Relaxed structures from a DFT study of an O vacancy in a stack of amorphous ZrO2 between TiN(001) electrodes

They can include metastable forms and reference structures, such as a clean host or a free molecule. Learned potentials proposed many of the starting structures, and made any amorphous part.

A periodic cell (N65O103Ti65Zr52, net moment 0.9 μB), relaxed in r2SCAN:
285
Lattice="10.79 0 0 0 10.79 0 -0.0182 1.309 27.4217" pbc="T T T"
N 3.288 1.693 0.025
Ti 9.569 2.946 0.026
Ti 2.816 3.767 0.044
Ti 6.984 4.63 0.025
Ti 4.51 6.243 0.035
Ti 3.701 10.443 0.043
N 5.771 0.03 0.092
Ti 7.8 0.391 0.08
Ti 1.291 1.28 0.075
Ti 5.286 2.072 0.069
N 0.794 3.346 0.054
Ti 0.406 5.4 0.065
N 2.44 5.829 0.09
N 6.596 6.651 0.062
Ti 8.653 7.055 0.06
Ti 2.051 7.93 0.103
Ti 6.152 8.714 0.105
Ti 10.394 9.569 0.079
N 1.627 9.997 0.125
N 7.848 0.435 2.136
Ti 9.931 0.858 2.073
N 5.35 2.104 2.14
Ti 7.424 2.503 2.079
N 9.502 2.925 2.105
N 2.861 3.758 2.129
Ti 4.936 4.184 2.109
N 7.01 4.582 2.092
Ti 9.076 4.985 2.078
N 0.37 5.416 2.133
N 4.52 6.248 2.134
N 8.675 7.07 2.119
Ti 10.765 7.498 2.135
Ti 4.102 8.328 2.139
Ti 8.254 9.155 2.1
N 10.337 9.569 2.146
N 1.21 1.274 2.156
Ti 3.283 1.683 2.156
Ti 0.785 3.344 2.161
Ti 2.452 5.829 2.173
Ti 6.594 6.645 2.156
N 2.035 7.911 2.167
N 6.183 8.737 2.157
Ti 1.617 9.992 2.192
N 3.697 10.406 2.16
Ti 5.772 10.826 2.17
Ti 7.861 0.437 4.247
N 7.43 2.51 4.217
Ti 9.498 2.922 4.242
N 4.938 4.173 4.24
Ti 7.015 4.58 4.214
N 9.085 4.999 4.233
Ti 0.357 5.41 4.237
N 6.598 6.661 4.241
Ti 8.68 7.073 4.229
N 8.264 9.15 4.246
N 9.919 0.852 4.257
Ti 1.19 1.273 4.268
N 3.279 1.685 4.275
Ti 5.358 2.103 4.257
N 0.782 3.345 4.269
Ti 2.868 3.756 4.264
N 2.446 5.836 4.259
Ti 4.523 6.249 4.256
N 10.747 7.493 4.251
Ti 2.039 7.91 4.255
N 4.11 8.325 4.267
Ti 6.186 8.742 4.251
Ti 10.325 9.573 4.263
N 1.62 9.983 4.281
Ti 3.697 10.401 4.293
N 5.774 10.811 4.269
Ti 7.432 2.506 6.341
N 7.012 4.583 6.332
Ti 2.434 5.849 6.347
Ti 6.608 6.671 6.323
N 7.851 0.43 6.38
Ti 9.924 0.847 6.438
N 1.198 1.269 6.367
Ti 3.268 1.672 6.412
N 5.357 2.096 6.372
N 9.5 2.927 6.368
Ti 0.784 3.359 6.382
N 2.859 3.77 6.358
Ti 4.94 4.177 6.38
Ti 9.076 5.006 6.379
N 0.365 5.419 6.369
N 4.524 6.256 6.364
N 8.676 7.076 6.355
Ti 10.746 7.502 6.353
N 2.038 7.913 6.407
Ti 4.124 8.326 6.39
N 6.189 8.739 6.383
Ti 8.258 9.133 6.373
N 10.335 9.565 6.39
Ti 1.618 9.979 6.383
N 3.699 10.391 6.385
Ti 5.784 10.815 6.374
Ti 1.126 1.267 8.421
Ti 5.441 2.072 8.428
N 7.425 2.496 8.441
Ti 2.857 3.852 8.394
Ti 7.009 4.594 8.422
Ti 0.346 5.481 8.441
Ti 4.527 6.33 8.45
N 6.604 6.671 8.394
Ti 8.645 7.08 8.441
Ti 3.713 10.299 8.426
Ti 7.851 0.414 8.459
N 3.268 1.653 8.47
Ti 9.437 2.93 8.461
N 0.799 3.387 8.519
N 4.931 4.186 8.522
N 9.07 5.009 8.541
N 2.442 5.848 8.466
N 10.759 7.486 8.488
Ti 2.04 7.884 8.548
N 4.137 8.325 8.548
Ti 6.223 8.732 8.476
N 8.263 9.122 8.507
Ti 10.355 9.496 8.463
N 1.615 9.99 8.507
N 5.793 10.818 8.54
N 9.9 0.835 8.634
O 6.935 4.527 10.416
O 9.583 2.978 10.5
O 2.975 3.591 10.45
O 4.594 6.336 10.53
O 8.63 6.962 10.479
Zr 3.132 1.493 10.591
O 1.082 1.58 10.587
O 5.19 2.096 10.598
O 2.259 7.992 10.588
O 6.237 8.834 10.614
O 10.135 9.48 10.623
O 3.967 10.382 10.662
O 7.91 10.979 10.703
Zr 4.949 4.378 10.787
Zr 9.963 0.844 10.948
Zr 0.893 3.826 10.908
Zr 8.834 4.998 10.948
Zr 4.248 8.243 11.347
Zr 5.955 11.062 11.314
Zr 8.2 8.691 11.386
Zr 0.824 8.609 11.862
O 1.908 5.002 12.246
O 10.339 4.324 12.531
O 0.627 10.518 12.573
O 3.099 1.581 12.692
O 10.143 7.606 12.68
O 9.592 1.606 12.809
O 5.197 4.25 12.838
O 7.868 4.752 12.822
O 5.469 9.766 12.832
O 4.744 7.153 13.031
O 7.509 7.447 12.983
O 2.72 8.839 12.992
O 6.114 1.382 13.122
O 8.448 9.86 13.196
Zr 6.343 5.926 13.727
Zr 8.925 3.294 13.767
Zr 2.348 10.794 13.812
Zr 4.537 2.564 13.892
Zr 1.157 4.799 14.001
Zr 9.02 7.78 14.444
Zr 9.755 11.022 14.375
Zr 6.46 10.459 14.501
O 2.919 3.778 14.628
O 1.819 6.58 14.704
Zr 3.611 7.662 14.704
O 0.976 0.874 14.948
O 8.068 1.391 14.936
O 4.043 11.479 14.899
O 10.609 3.37 15.001
O 10.507 9.202 14.951
O 4.907 6.006 15.2
O 7.846 3.937 15.326
O 10.097 6.083 15.306
O 7.493 6.59 15.457
O 5.129 8.921 15.508
O 7.777 9.154 15.526
O 2.471 9.463 15.532
O 5.274 3.101 15.716
Zr 3.88 4.635 16.29
O 6.108 11.246 16.478
O 9.99 11.357 16.541
Zr 7.135 2.363 16.625
Zr 0.272 2.327 16.737
Zr 0.649 9.913 16.726
Zr 3.972 10.48 16.719
Zr 8.697 5.203 16.753
Zr 1.02 6.498 16.764
O 3.151 6.863 16.75
Zr 6.673 8.127 16.997
O 10.599 8.011 17.223
O 9.169 3.031 17.433
O 1.743 0.894 17.55
O 6.926 4.316 17.643
O 10.503 5.307 17.856
O 8.114 6.801 17.958
O 5.083 9.24 18.036
O 5.407 6.725 18.103
O 2.422 9.277 18.059
O 4.252 1.027 18.203
O 4.012 4.02 18.169
O 7.683 9.305 18.347
O 7.501 1.547 18.56
Zr 2.82 2.477 18.708
O 0.607 2.939 18.726
Zr 3.646 7.643 18.691
O 10.651 9.869 18.726
O 1.826 6.512 18.761
Zr 9.319 8.286 18.949
Zr 6.112 10.898 19.016
Zr 6.279 5.288 19.269
Zr 9.193 2.488 19.57
Zr 0.705 5.155 19.749
Zr 1.602 10.24 19.706
O 7.867 4.027 20.142
O 9.941 6.548 20.324
O 5.285 1.512 20.404
O 2.3 3.785 20.399
O 10.596 1.038 20.543
O 2.427 1.195 20.454
O 3.936 6.744 20.517
O 3.546 9.541 20.487
O 5.26 4.249 20.688
O 7.186 6.538 20.68
O 6.271 9.868 20.696
O 9.123 9.048 20.895
O 10.279 3.836 20.977
O 1.221 8.783 20.994
O 8.088 1.617 21.209
O 1.541 6.108 21.537
Zr 3.521 4.948 21.631
Zr 8.657 5.284 21.648
Zr 6.361 2.732 21.707
Zr 1.119 2.391 21.766
Zr 4.112 11.282 21.777
Zr 6.948 8.379 21.874
Zr 3.135 8.099 22.033
Zr 9.339 10.904 21.961
Zr 10.559 7.747 22.068
O 5.267 7.948 22.602
O 2.738 1.638 22.854
O 8.384 7.093 22.877
O 5.456 1.501 22.951
O 1.878 3.946 23.017
O 7.58 4.016 22.955
O 10.437 1.696 23.079
O 10.265 5.685 23.14
O 10.439 9.615 23.108
O 3.562 9.799 23.137
O 7.771 10.066 23.08
O 4.554 4.103 23.182
O 3.421 6.318 23.238
O 1.42 7.826 23.421
Zr 1.465 5.766 23.893
Zr 3.309 2.781 24.536
Zr 4.752 5.718 24.841
Zr 9.051 6.386 24.802
Zr 0.235 8.89 24.952
Zr 10.245 2.143 25.113
Zr 7.263 3.614 25.09
Zr 4.064 9.716 25.127
Zr 7.982 10.34 25.096
O 8.009 1.683 25.187
O 6.942 5.744 25.182
O 9.347 4.152 25.276
O 2.871 4.933 25.335
O 1.359 2.594 25.378
O 5.234 3.525 25.43
O 0.282 6.707 25.425
O 4.452 7.614 25.424
O 8.843 8.417 25.353
O 6.084 10.012 25.448
O 10.183 10.854 25.418
O 3.727 11.761 25.423
O 2.086 9.337 25.533
N 9.938 2.162 27.345
N 7.392 3.788 27.312
N 4.897 5.51 27.322
N 9.05 6.298 27.295
N 10.761 8.809 27.381
N 4.084 9.652 27.412
N 8.219 10.442 27.384

A periodic cell (N65O103Ti65Zr52, net moment 1.9 μB), relaxed in r2SCAN:
285
Lattice="10.79 0 0 0 10.79 0 -0.0182 1.309 27.4217" pbc="T T T"
N 3.302 1.711 0.027
Ti 9.591 2.959 0.035
Ti 2.815 3.776 0.049
Ti 7.012 4.659 0.031
N 4.113 8.373 0.002
N 5.782 0.05 0.088
Ti 7.81 0.412 0.076
Ti 1.309 1.293 0.082
Ti 5.298 2.077 0.057
N 0.809 3.358 0.058
Ti 0.431 5.42 0.07
N 2.457 5.85 0.099
Ti 4.515 6.298 0.08
N 6.612 6.674 0.068
Ti 8.672 7.068 0.067
Ti 2.064 7.95 0.115
Ti 6.163 8.735 0.115
Ti 10.416 9.579 0.086
N 1.64 10.013 0.132
Ti 3.711 10.459 0.069
N 7.858 0.452 2.14
Ti 9.939 0.871 2.073
N 5.36 2.121 2.13
Ti 7.433 2.518 2.07
N 9.513 2.94 2.11
N 2.872 3.774 2.132
Ti 4.949 4.203 2.08
N 7.024 4.599 2.099
Ti 9.086 5.001 2.076
N 0.381 5.43 2.138
N 8.688 7.086 2.127
Ti 10.776 7.514 2.143
Ti 4.113 8.345 2.145
Ti 8.265 9.172 2.098
N 1.22 1.29 2.161
Ti 3.295 1.703 2.156
Ti 0.797 3.356 2.166
Ti 2.461 5.843 2.181
N 4.531 6.269 2.151
Ti 6.61 6.663 2.164
N 2.045 7.928 2.176
N 6.194 8.755 2.165
N 10.348 9.584 2.153
Ti 1.624 10.009 2.201
N 3.707 10.425 2.168
Ti 5.786 10.847 2.172
N 7.436 2.524 4.214
Ti 9.503 2.937 4.244
N 4.945 4.187 4.235
Ti 7.021 4.592 4.219
N 9.091 5.013 4.235
Ti 0.363 5.423 4.241
N 6.605 6.675 4.245
Ti 8.687 7.086 4.237
N 8.27 9.165 4.249
Ti 7.866 0.453 4.255
N 9.925 0.866 4.26
Ti 1.196 1.288 4.271
N 3.284 1.7 4.275
Ti 5.364 2.12 4.255
N 0.788 3.358 4.273
Ti 2.876 3.77 4.268
N 2.452 5.85 4.264
Ti 4.529 6.262 4.256
N 10.753 7.507 4.256
Ti 2.045 7.924 4.265
N 4.116 8.34 4.273
Ti 6.192 8.758 4.257
Ti 10.329 9.588 4.268
N 1.625 9.998 4.287
Ti 3.703 10.416 4.292
N 5.78 10.827 4.268
Ti 7.431 2.519 6.341
N 7.013 4.595 6.332
Ti 2.437 5.859 6.349
Ti 6.608 6.68 6.323
N 7.852 0.443 6.381
Ti 9.925 0.86 6.444
N 1.199 1.282 6.368
Ti 3.268 1.686 6.413
N 5.358 2.11 6.368
N 9.501 2.94 6.368
Ti 0.785 3.37 6.385
N 2.86 3.782 6.361
Ti 4.941 4.191 6.389
Ti 9.076 5.017 6.382
N 0.366 5.431 6.374
N 4.526 6.268 6.367
N 8.678 7.087 6.357
Ti 10.748 7.513 6.356
N 2.039 7.925 6.411
Ti 4.127 8.337 6.395
N 6.19 8.752 6.384
Ti 8.258 9.145 6.381
N 10.336 9.577 6.393
Ti 1.618 9.994 6.385
N 3.7 10.403 6.385
Ti 5.785 10.829 6.369
Ti 1.121 1.28 8.424
Ti 5.437 2.081 8.423
N 7.421 2.506 8.44
Ti 2.848 3.865 8.397
Ti 7.006 4.602 8.421
Ti 0.343 5.49 8.446
N 6.602 6.681 8.396
Ti 8.642 7.087 8.437
Ti 3.713 10.311 8.427
Ti 7.84 0.426 8.456
N 3.264 1.666 8.467
Ti 9.434 2.943 8.457
N 0.795 3.396 8.524
N 4.926 4.196 8.524
N 9.068 5.018 8.545
N 2.44 5.858 8.469
Ti 4.529 6.341 8.455
N 10.757 7.496 8.49
Ti 2.039 7.895 8.543
Ti 6.217 8.743 8.472
N 8.259 9.13 8.522
Ti 10.354 9.504 8.464
N 1.611 10.002 8.508
N 5.787 10.829 8.526
N 9.892 0.845 8.633
N 4.134 8.335 8.556
O 6.93 4.531 10.42
O 9.568 2.986 10.497
O 2.962 3.599 10.463
O 4.599 6.341 10.537
O 8.628 6.964 10.475
Zr 3.116 1.499 10.584
O 1.069 1.579 10.606
O 5.181 2.105 10.587
O 2.249 8.003 10.588
O 6.219 8.848 10.607
O 10.126 9.487 10.618
O 3.961 10.394 10.649
O 7.885 10.992 10.699
Zr 4.939 4.372 10.77
Zr 9.937 0.866 10.922
Zr 0.885 3.845 10.93
Zr 8.827 5.003 10.95
Zr 4.231 8.259 11.331
Zr 8.178 8.706 11.334
Zr 5.934 11.093 11.337
Zr 0.797 8.591 11.855
O 1.85 5.051 12.244
O 10.295 4.293 12.553
O 0.568 10.489 12.604
O 3.092 1.528 12.687
O 10.124 7.584 12.685
O 9.53 1.595 12.801
O 5.124 4.236 12.847
O 7.817 4.752 12.826
O 5.416 9.746 12.823
O 7.469 7.437 12.946
O 4.701 7.159 13.024
O 2.679 8.858 12.996
O 6.07 1.365 13.138
O 8.423 9.825 13.162
Zr 6.28 5.935 13.662
Zr 8.85 3.279 13.758
Zr 2.285 10.795 13.814
Zr 4.338 2.655 13.965
Zr 1.124 4.772 14.031
Zr 9.697 10.977 14.331
Zr 8.956 7.769 14.405
Zr 6.341 10.497 14.471
O 2.71 3.626 14.624
O 1.769 6.601 14.702
Zr 3.536 7.646 14.697
O 0.865 0.907 14.903
O 8.052 1.378 14.939
O 4.024 11.468 14.919
O 10.497 3.389 15.033
O 10.447 9.172 14.978
O 4.814 5.931 15.138
O 9.995 6.105 15.319
O 7.816 3.939 15.37
O 7.4 6.591 15.464
O 5.087 8.921 15.499
O 7.723 9.158 15.497
O 2.403 9.49 15.532
O 5.34 3.034 15.734
O 6.1 11.2 16.523
Zr 0.172 2.229 16.647
Zr 7.165 2.277 16.632
O 9.933 11.309 16.58
Zr 4.771 4.753 16.729
Zr 8.781 5.198 16.708
O 3.162 7.08 16.747
Zr 0.593 9.818 16.741
Zr 3.931 10.447 16.716
Zr 1.114 6.458 16.752
Zr 6.665 8.142 16.92
O 10.562 7.937 17.254
O 1.804 0.965 17.364
O 9.099 3.053 17.438
O 6.586 4.244 17.642
O 3.287 3.96 17.742
O 10.542 5.275 17.884
O 5.321 6.504 18.009
O 8.042 6.671 18.017
O 5.081 9.161 18.038
O 2.374 9.336 18.095
O 4.247 0.974 18.217
O 7.685 9.221 18.33
O 7.521 1.493 18.582
O 0.613 2.84 18.621
Zr 2.73 2.318 18.705
Zr 3.625 7.675 18.722
O 10.62 9.838 18.733
O 1.891 6.476 18.778
Zr 9.313 8.214 18.981
Zr 6.109 10.869 19.018
Zr 6.494 5.456 19.393
Zr 9.205 2.476 19.592
Zr 0.746 5.133 19.755
Zr 1.528 10.145 19.796
O 8.024 4.154 20.025
O 5.26 1.498 20.397
O 2.31 3.685 20.371
O 10.01 6.522 20.363
O 2.433 1.1 20.452
O 5.318 4.266 20.498
O 4.056 6.705 20.494
O 3.563 9.434 20.477
O 10.636 0.986 20.559
O 6.297 9.853 20.701
O 7.316 6.644 20.762
O 9.151 9.04 20.915
O 10.344 3.787 20.986
O 1.262 8.65 20.992
O 8.121 1.666 21.212
O 1.666 6.021 21.533
Zr 3.579 4.857 21.552
Zr 8.754 5.24 21.727
Zr 1.162 2.331 21.812
Zr 6.233 2.692 21.769
Zr 4.122 11.173 21.775
Zr 7.03 8.437 21.959
Zr 9.353 10.938 21.999
Zr 10.591 7.734 22.116
Zr 3.249 7.985 22.067
O 5.328 7.948 22.622
O 4.563 3.654 22.849
O 5.541 1.248 22.92
O 2.728 1.511 22.874
O 7.566 4.015 22.915
O 8.462 7.081 22.925
O 1.916 3.874 23.026
O 10.435 1.687 23.091
O 10.531 9.614 23.085
O 3.568 9.723 23.141
O 7.837 10.064 23.116
O 10.338 5.652 23.15
O 3.584 6.143 23.226
O 1.522 7.757 23.422
Zr 1.55 5.719 23.889
Zr 3.325 2.759 24.507
Zr 9.118 6.391 24.854
Zr 4.811 5.811 25.049
Zr 0.277 8.893 24.952
Zr 10.263 2.15 25.142
Zr 7.294 3.636 25.115
Zr 4.08 9.768 25.135
O 8.023 1.699 25.192
O 6.982 5.774 25.193
Zr 8.01 10.358 25.164
O 5.245 3.553 25.331
O 9.376 4.164 25.269
O 2.9 4.915 25.332
O 1.377 2.595 25.379
O 0.347 6.705 25.429
O 4.445 7.686 25.432
O 8.886 8.429 25.362
O 10.211 10.856 25.417
O 3.741 11.788 25.427
O 2.106 9.363 25.539
O 6.1 10.021 25.45
N 9.952 2.173 27.349
N 7.402 3.81 27.307
N 4.911 5.54 27.297
N 9.076 6.313 27.292
N -0.009 8.823 27.387
N 8.238 10.457 27.396

A periodic cell (N65O103Ti65Zr52, net moment 0.8 μB), relaxed in r2SCAN:
285
Lattice="10.79 0 0 0 10.79 0 -0.0182 1.309 27.4217" pbc="T T T"
N 3.294 1.709 0.027
Ti 9.583 2.957 0.041
Ti 7.009 4.659 0.035
N 4.103 8.372 0.005
N 5.773 0.046 0.09
Ti 7.8 0.408 0.078
Ti 1.301 1.29 0.089
Ti 5.29 2.069 0.062
N 0.801 3.354 0.063
Ti 2.803 3.772 0.059
Ti 0.423 5.415 0.077
N 2.448 5.847 0.102
Ti 4.505 6.301 0.085
N 6.604 6.672 0.069
Ti 8.662 7.063 0.069
Ti 2.054 7.946 0.119
Ti 6.156 8.733 0.117
Ti 10.409 9.574 0.09
N 1.631 10.009 0.135
Ti 3.702 10.456 0.076
N 7.847 0.445 2.144
Ti 9.928 0.865 2.075
N 5.35 2.115 2.133
Ti 7.423 2.511 2.071
N 9.503 2.934 2.115
N 2.862 3.768 2.138
Ti 4.941 4.199 2.074
N 7.014 4.593 2.103
Ti 9.075 4.996 2.077
N 0.37 5.424 2.142
N 8.678 7.08 2.131
Ti 10.765 7.509 2.146
Ti 4.104 8.339 2.144
Ti 8.255 9.165 2.096
N 1.21 1.284 2.166
Ti 3.284 1.697 2.158
Ti 0.785 3.349 2.17
Ti 2.451 5.837 2.185
N 4.521 6.264 2.155
Ti 6.6 6.659 2.167
N 2.035 7.922 2.18
N 6.184 8.75 2.168
N 10.337 9.578 2.157
Ti 1.612 10.004 2.205
N 3.697 10.419 2.171
Ti 5.777 10.841 2.176
N 7.423 2.515 4.215
Ti 9.489 2.927 4.248
N 4.933 4.18 4.236
Ti 7.009 4.583 4.222
N 9.079 5.004 4.237
Ti 0.35 5.413 4.242
N 6.593 6.667 4.246
Ti 8.676 7.078 4.242
Ti 7.854 0.444 4.262
N 9.912 0.858 4.264
Ti 1.183 1.28 4.271
N 3.272 1.692 4.278
Ti 5.352 2.113 4.256
N 0.776 3.349 4.277
Ti 2.864 3.761 4.27
N 2.44 5.841 4.266
Ti 4.517 6.253 4.258
N 10.741 7.499 4.257
Ti 2.034 7.916 4.268
N 4.104 8.333 4.273
Ti 6.18 8.751 4.263
N 8.258 9.157 4.253
Ti 10.316 9.579 4.272
N 1.613 9.99 4.288
Ti 3.691 10.41 4.293
N 5.768 10.819 4.271
Ti 7.416 2.507 6.342
N 6.999 4.584 6.332
Ti 2.424 5.845 6.349
Ti 6.596 6.669 6.323
N 7.838 0.432 6.384
Ti 9.912 0.847 6.447
N 1.184 1.271 6.37
Ti 3.253 1.677 6.417
N 5.343 2.1 6.367
N 9.486 2.927 6.37
Ti 0.772 3.357 6.392
N 2.845 3.771 6.361
Ti 4.924 4.182 6.395
Ti 9.063 5.006 6.387
N 0.353 5.419 6.373
N 4.512 6.259 6.365
N 8.664 7.076 6.355
Ti 10.734 7.502 6.355
N 2.026 7.914 6.409
Ti 4.115 8.327 6.396
N 6.176 8.742 6.381
Ti 8.242 9.133 6.391
N 10.321 9.565 6.393
Ti 1.604 9.986 6.384
N 3.685 10.394 6.385
Ti 5.768 10.821 6.37
Ti 1.103 1.257 8.427
Ti 5.421 2.072 8.422
N 7.403 2.493 8.444
Ti 2.837 3.857 8.398
Ti 6.987 4.591 8.416
Ti 0.328 5.48 8.441
Ti 4.513 6.33 8.449
N 6.589 6.67 8.4
Ti 8.633 7.07 8.427
Ti 3.695 10.304 8.424
Ti 7.821 0.416 8.451
N 3.246 1.657 8.472
Ti 9.41 2.919 8.455
N 0.777 3.38 8.532
N 4.909 4.187 8.525
N 9.052 5.001 8.546
N 2.426 5.847 8.469
N 10.746 7.48 8.486
Ti 2.03 7.884 8.524
Ti 6.191 8.729 8.455
Ti 10.346 9.488 8.462
N 1.597 9.987 8.511
N 5.767 10.821 8.534
N 9.874 0.824 8.645
N 4.117 8.327 8.554
N 8.24 9.113 8.556
O 6.914 4.523 10.422
O 9.546 2.947 10.5
O 2.939 3.586 10.476
O 4.588 6.339 10.546
O 8.684 6.955 10.479
Zr 3.092 1.49 10.58
O 1.045 1.554 10.603
O 5.157 2.106 10.587
O 2.262 7.983 10.592
O 6.17 8.847 10.586
O 10.125 9.451 10.602
Zr 4.923 4.365 10.745
O 3.941 10.387 10.677
O 7.86 10.981 10.721
Zr 9.929 0.822 10.941
Zr 0.845 3.802 10.866
Zr 8.817 4.981 10.919
Zr 8.13 8.711 11.225
Zr 4.221 8.242 11.323
Zr 5.904 11.1 11.322
Zr 0.802 8.562 11.825
O 1.792 5.109 12.155
O 10.268 4.257 12.526
O 0.607 10.475 12.568
O 3.04 1.539 12.707
O 9.502 1.567 12.83
O 7.797 4.717 12.82
O 10.373 7.387 12.8
O 5.483 9.76 12.835
O 5.075 4.28 12.858
O 7.517 7.404 12.867
O 4.721 7.176 13.042
O 2.688 8.841 13.024
O 8.695 9.679 13.023
O 5.988 1.43 13.128
Zr 6.3 5.943 13.646
Zr 8.822 3.268 13.764
Zr 2.236 10.792 13.803
Zr 1.062 4.882 13.893
Zr 4.254 2.731 13.951
Zr 8.998 7.799 14.302
Zr 9.601 10.943 14.353
Zr 6.173 10.653 14.512
O 2.589 3.687 14.579
Zr 3.566 7.679 14.716
O 1.859 6.517 14.812
O 0.774 0.894 14.891
O 7.986 1.426 14.931
O 4.043 11.462 14.912
O 10.46 3.501 15.06
O 10.419 9.183 15.057
O 4.893 6.002 15.185
O 10.106 6.159 15.326
O 7.779 4.011 15.376
O 7.497 6.675 15.423
O 7.677 9.285 15.351
O 5.058 8.967 15.526
O 2.378 9.511 15.543
O 5.262 3.095 15.715
Zr 0.134 2.249 16.618
Zr 8.884 5.22 16.641
O 6.064 11.274 16.595
O 9.884 11.363 16.614
Zr 7.121 2.356 16.663
Zr 0.597 9.905 16.75
Zr 4.719 4.806 16.757
Zr 1.149 6.549 16.831
O 3.198 7.133 16.8
Zr 6.693 8.198 16.818
Zr 3.885 10.495 16.765
O 1.819 1.005 17.268
O 10.682 7.963 17.324
O 9.075 3.129 17.428
O 3.133 4.022 17.658
O 6.463 4.191 17.688
O 10.763 5.183 17.761
O 5.371 6.555 18.02
O 8.146 6.624 17.987
O 5.089 9.22 18.034
O 2.376 9.412 18.116
O 4.212 1.055 18.23
O 7.729 9.21 18.224
O 7.549 1.521 18.575
O 0.546 2.713 18.631
Zr 2.681 2.351 18.676
O 10.608 9.879 18.735
O 1.898 6.592 18.824
Zr 3.687 7.753 18.776
Zr 9.313 8.242 19.004
Zr 6.117 10.913 19.008
Zr 6.53 5.47 19.382
Zr 9.232 2.488 19.578
Zr 0.808 5.199 19.812
Zr 1.501 10.169 19.84
O 8.064 4.171 20
O 2.324 3.716 20.34
O 10.041 6.529 20.342
O 2.448 1.129 20.439
O 5.298 1.475 20.405
O 5.357 4.284 20.51
O 4.078 6.713 20.502
O 3.583 9.437 20.478
O 6.392 9.81 20.617
O 10.676 11.741 20.6
O 7.357 6.669 20.735
O 9.168 9.041 20.915
O 10.38 3.8 20.972
O 1.276 8.665 21.017
O 8.152 1.682 21.207
O 1.69 6.03 21.524
Zr 3.616 4.852 21.568
Zr 8.772 5.24 21.727
Zr 1.163 2.342 21.819
Zr 6.255 2.688 21.776
Zr 4.108 11.193 21.798
Zr 7.053 8.448 21.956
Zr 9.364 10.961 22.033
Zr 10.595 7.743 22.136
Zr 3.273 7.99 22.092
O 5.336 7.983 22.606
O 4.57 3.614 22.832
O 5.557 1.229 22.916
O 2.718 1.514 22.881
O 7.579 4.019 22.898
O 8.469 7.074 22.919
O 1.936 3.89 23.012
O 10.437 1.709 23.096
O 10.355 5.652 23.144
O 10.537 9.616 23.094
O 3.561 9.737 23.145
O 7.842 10.066 23.114
O 3.608 6.135 23.227
O 1.537 7.749 23.43
Zr 1.562 5.722 23.907
Zr 3.319 2.764 24.532
Zr 9.122 6.388 24.857
Zr 0.268 8.889 24.967
Zr 7.293 3.637 25.132
Zr 4.817 5.811 25.101
O 8.017 1.698 25.188
Zr 10.255 2.152 25.163
O 6.982 5.774 25.195
Zr 4.072 9.768 25.155
Zr 8.004 10.356 25.181
O 5.238 3.548 25.326
O 9.373 4.164 25.269
O 2.894 4.912 25.339
O 1.372 2.603 25.376
O 0.348 6.696 25.434
O 4.431 7.694 25.426
O 8.875 8.423 25.363
O 6.092 10.022 25.447
O 10.205 10.855 25.417
O 3.732 11.793 25.429
O 2.096 9.363 25.543
N 7.394 3.808 27.31
N 4.904 5.536 27.306
N 9.07 6.309 27.293
N 9.942 2.17 27.356
N -0.018 8.818 27.387
N 8.231 10.453 27.4
